Relaxed surfaces of InAgHg2Te4 (P-42m)

Miller indices refer to the conventional cell with roughly a = 6.5 Å, c = 6.5 Å. A slab's termination, or an adsorbate's site, needn't be the most stable one. Unless it was free, the lattice is the bulk crystal's, which may come from another functional.

A (001) slab (2 Ag, 4 Hg, 2 In and 8 Te atoms), relaxed in r2SCAN+rVV10:
16
Lattice="6.4961 0 0 0 6.4961 0 0 0 27.3186" pbc="T T F"
Hg 0 3.248 8.657
Te 4.703 1.313 8.77
Te 1.793 5.183 8.77
Ag 3.248 3.248 10.23
In 0 0 10.548
Te 1.621 1.768 12.01
Te 4.875 4.729 12.01
Hg 3.248 0 13.455
Hg 0 3.248 13.863
Te 4.729 1.621 15.308
Te 1.768 4.875 15.308
In 0 0 16.771
Ag 3.248 3.248 17.089
Te 1.313 1.793 18.548
Te 5.183 4.703 18.548
Hg 3.248 0 18.662

A (001) slab (2 Ag, 4 Hg, 2 In and 8 Te atoms), relaxed in r2SCAN+rVV10 with the first 8 atoms held:
16
Lattice="6.4961 0 0 0 6.4961 0 0 0 25.7418" pbc="T T F"
Hg 3.248 0 10.43
Hg 0 3.248 10.43
Te 4.847 1.649 12.083
Te 1.649 4.847 12.083
In 0 0 13.659
Ag 3.248 3.248 13.659
Te 1.649 1.649 15.236
Te 4.847 4.847 15.236
In 0 0 6.498
Ag 3.248 3.248 8.371
Te 1.432 1.432 8.748
Te 5.064 5.064 8.748
Hg 3.248 0 16.938
Hg 0 3.248 16.938
Te 4.237 2.259 18.523
Te 2.259 4.237 18.523

A (110) slab (3 Ag, 6 Hg, 3 In and 12 Te atoms), relaxed in r2SCAN+rVV10 with the first 8 atoms held:
24
Lattice="6.4593 0 0 0 9.1868 0 0 0 25.9193" pbc="T T F"
Ag 0 0 11.793
Te 4.883 2.261 11.793
In 0 4.593 11.793
Te 4.883 6.926 11.793
Te 1.577 0 14.054
Hg 3.23 2.297 14.09
Te 1.577 4.593 14.126
Hg 3.23 6.89 14.09
Te 4.76 2.248 6.978
Te 4.76 6.938 6.978
Ag 5.889 4.593 7.773
In 6.036 0 7.923
Hg 3.351 2.399 9.393
Hg 3.351 6.788 9.393
Te 1.569 4.593 9.464
Te 1.728 0 9.632
Te 4.972 2.415 16.326
Te 4.972 6.772 16.326
In 6.418 0 16.38
Ag 0.309 4.593 16.63
Hg 2.788 2.373 18.041
Hg 2.788 6.814 18.041
Te 1.454 0 18.745
Te 1.574 4.593 19.06

A (102) slab (4 Ag, 8 Hg, 4 In and 16 Te atoms), relaxed in r2SCAN+rVV10 with the first 14 atoms held:
32
Lattice="6.4961 0 0 0 14.5092 0 0 0 27.4138" pbc="T T F"
Hg 0 7.222 11.538
Ag 3.248 14.476 11.538
Te 1.649 2.101 12.238
Te 4.847 9.389 12.306
Hg 3.248 4.313 12.984
In 0 11.568 12.984
Te 1.649 6.526 13.73
Te 4.847 13.747 13.662
Hg 0 1.405 14.43
Ag 3.248 8.66 14.43
Te 1.649 10.793 15.13
Te 4.847 3.572 15.198
In 0 5.751 15.876
Hg 3.248 13.006 15.876
Te 1.236 3.579 7.827
Hg 3.141 1.91 8.569
Te 1.378 7.938 9.213
Ag 2.559 5.514 9.255
Te 5.102 0.381 9.457
In 6.356 2.801 10.17
Hg 2.598 9.913 10.62
Te 4.781 5.043 10.77
Te 1.468 12.439 10.802
Hg 5.994 9.976 16.63
Te 1.691 0.779 16.669
Te 4.611 7.656 16.756
Ag 3.268 3.083 17.448
In 5.963 14.388 17.996
Te 1.75 5.336 18.098
Te 4.675 12.005 18.189
Hg 6.456 3.582 18.894
Te 4.667 1.75 19.584
